Relaxed surfaces of La2ZnTiO6 (P21/c)

Miller indices refer to the conventional cell with roughly a = 5.5 Å, b = 5.6 Å, c = 9.6 Å, beta = 125.1°. A slab's termination, or an adsorbate's site, needn't be the most stable one. Unless it was free, the lattice is the bulk crystal's, which may come from another functional.

A (010) slab (8 La, 24 O, 4 Ti and 4 Zn atoms), relaxed in PBEsol:
40
Lattice="5.5294 0 0 -0.0062 7.8362 0 0 0 26.5102" pbc="T T F"
O 4.441 0.11 8.132
O 4.659 3.795 8.096
O 2.312 1.882 8.801
La 5.371 5.812 8.85
Zn 2.922 3.797 9.048
Ti 2.905 0.118 9.147
O 3.005 5.948 9.137
La 5.524 1.987 9.18
O 1.143 7.546 10.016
O 1.096 4.211 10.226
O 3.783 0.372 10.723
O 3.904 3.59 10.822
La 2.646 5.849 11.549
O 0.436 2.022 11.718
Zn 0.038 0.019 11.778
Ti 5.526 3.879 11.822
O 5.067 5.829 11.854
La 2.781 2.002 12.214
O 1.539 4.253 12.962
O 1.666 7.505 13.03
O 4.307 0.335 13.548
O 4.434 3.587 13.481
La 0.013 5.92 14.297
O 2.305 1.911 14.656
Zn 2.799 3.937 14.732
Ti 2.758 7.797 14.689
O 3.198 5.94 14.793
La 5.414 1.931 14.961
O 1.136 7.509 15.688
O 1.015 4.29 15.787
O 3.864 0.293 16.284
O 3.911 3.628 16.494
La 2.756 5.905 17.33
O 0.243 2.03 17.373
Ti 0.137 4.037 17.363
Zn 0.154 7.715 17.462
La 2.609 1.894 17.66
O 5.073 5.8 17.709
O 1.673 4.028 18.378
O 1.891 7.713 18.415

A (11-3) slab (16 La, 48 O, 8 Ti and 8 Zn atoms), relaxed in PBEsol:
80
Lattice="7.8826 0 0 0.121 11.1173 0 0 0 26.3717" pbc="T T F"
O 7.861 3.669 8.019
O 3.849 1.834 8.137
O 3.874 7.357 8.086
O 0.193 9.25 8.091
O 5.886 0.186 8.743
La 6.012 2.765 8.927
La 1.892 2.799 8.988
Zn 7.922 5.381 9.019
La 6.187 8.413 9.044
Ti 4.073 0.282 9.144
O 2.194 5.233 9.094
Ti 4.004 5.879 9.1
O 5.978 5.975 9.063
La 2.109 8.58 9.121
Zn 7.991 10.984 9.077
O 2.076 0.044 9.302
O 4.265 9.558 9.897
O 4.443 4.079 10.098
O 7.748 1.683 10.177
O 0.406 7.22 10.197
O 3.787 6.708 10.707
O 7.642 9.888 10.748
O 4.218 1.098 10.765
O 7.737 4.411 10.809
O 1.988 2.871 11.388
La 1.935 5.471 11.664
La 5.829 5.48 11.704
Zn 4.078 8.459 11.741
Ti 0.097 2.774 11.823
Zn 4.023 2.869 11.779
O 6.093 7.903 11.792
Ti 0.127 8.321 11.782
O 2.04 8.836 11.758
La 2.178 0.103 11.863
La 6.106 0.151 11.984
O 6.067 2.738 12.205
O 0.323 1.152 12.861
O 3.761 4.534 12.943
O 4.402 10.081 12.943
O 0.526 6.83 12.954
O 3.604 1.556 13.417
O 0.368 3.852 13.429
O 7.731 9.422 13.428
O 3.806 7.235 13.51
O 5.945 5.648 14.167
La 5.905 8.235 14.388
Ti 4.032 5.612 14.549
La 1.951 8.283 14.509
Ti 4.002 0.065 14.589
O 5.919 0.484 14.58
Zn 0.106 5.517 14.593
O 2.21 10.667 14.614
Zn 0.172 11.044 14.631
La 2.194 2.915 14.707
La 6.183 2.906 14.668
O 2.141 5.515 14.984
O 4.275 3.975 15.563
O 7.794 7.288 15.607
O 4.491 9.616 15.624
O 0.342 1.678 15.665
O 3.724 1.166 16.174
O 4.263 6.703 16.195
O 7.569 4.307 16.273
O 7.868 9.946 16.475
O 2.054 8.342 17.069
Ti 7.939 8.104 17.228
O 6.034 2.411 17.308
Ti 0.125 2.507 17.272
O 1.935 3.153 17.277
Zn 4.141 8.519 17.295
La 2.142 10.923 17.25
La 5.946 11.091 17.328
Zn 4.09 3.005 17.353
La 2.238 5.587 17.384
La 6 5.621 17.445
O 6.126 8.2 17.629
O 0.28 6.552 18.234
O 0.255 1.029 18.286
O 4.057 10.254 18.28
O 4.15 4.717 18.353

A (10-1) slab (8 La, 24 O, 4 Ti and 4 Zn atoms), relaxed in PBEsol:
40
Lattice="5.618 0 0 0 7.8362 0 0 0 26.3487" pbc="T T F"
O 0.779 3.86 8.1
O 1.042 0.044 8.16
O 3.079 5.948 8.648
La 5.484 1.981 8.989
Zn 2.544 3.956 8.992
La 5.59 5.818 8.976
Ti 2.63 7.738 9.094
O 2.975 1.877 9.151
O 4.427 7.661 10.093
O 4.452 4.106 10.294
O 1.778 7.518 10.684
O 1.649 4.281 10.775
O 0.282 2.031 11.288
La 2.708 1.983 11.739
Zn 0.016 0.033 11.774
Ti 0.047 3.892 11.814
La 3.098 5.855 11.774
O 5.512 5.816 12.218
O 4.103 3.518 12.933
O 3.981 0.364 12.972
O 1.294 0.411 13.415
O 1.172 3.565 13.376
O 2.703 5.949 14.131
Ti 2.856 0.037 14.535
La 5.517 1.946 14.609
Zn 2.825 3.896 14.575
La 0.29 5.91 14.575
O 3.091 1.898 15.061
O 4.458 7.484 15.573
O 4.587 4.247 15.665
O 1.643 7.659 16.055
O 1.618 4.104 16.256
O 0.166 2.052 17.198
Ti 5.439 4.027 17.255
La 2.675 1.948 17.36
La 2.781 5.947 17.373
Zn 5.353 7.81 17.357
O 0.27 5.817 17.701
O 3.588 0.069 18.249
O 3.851 3.885 18.188
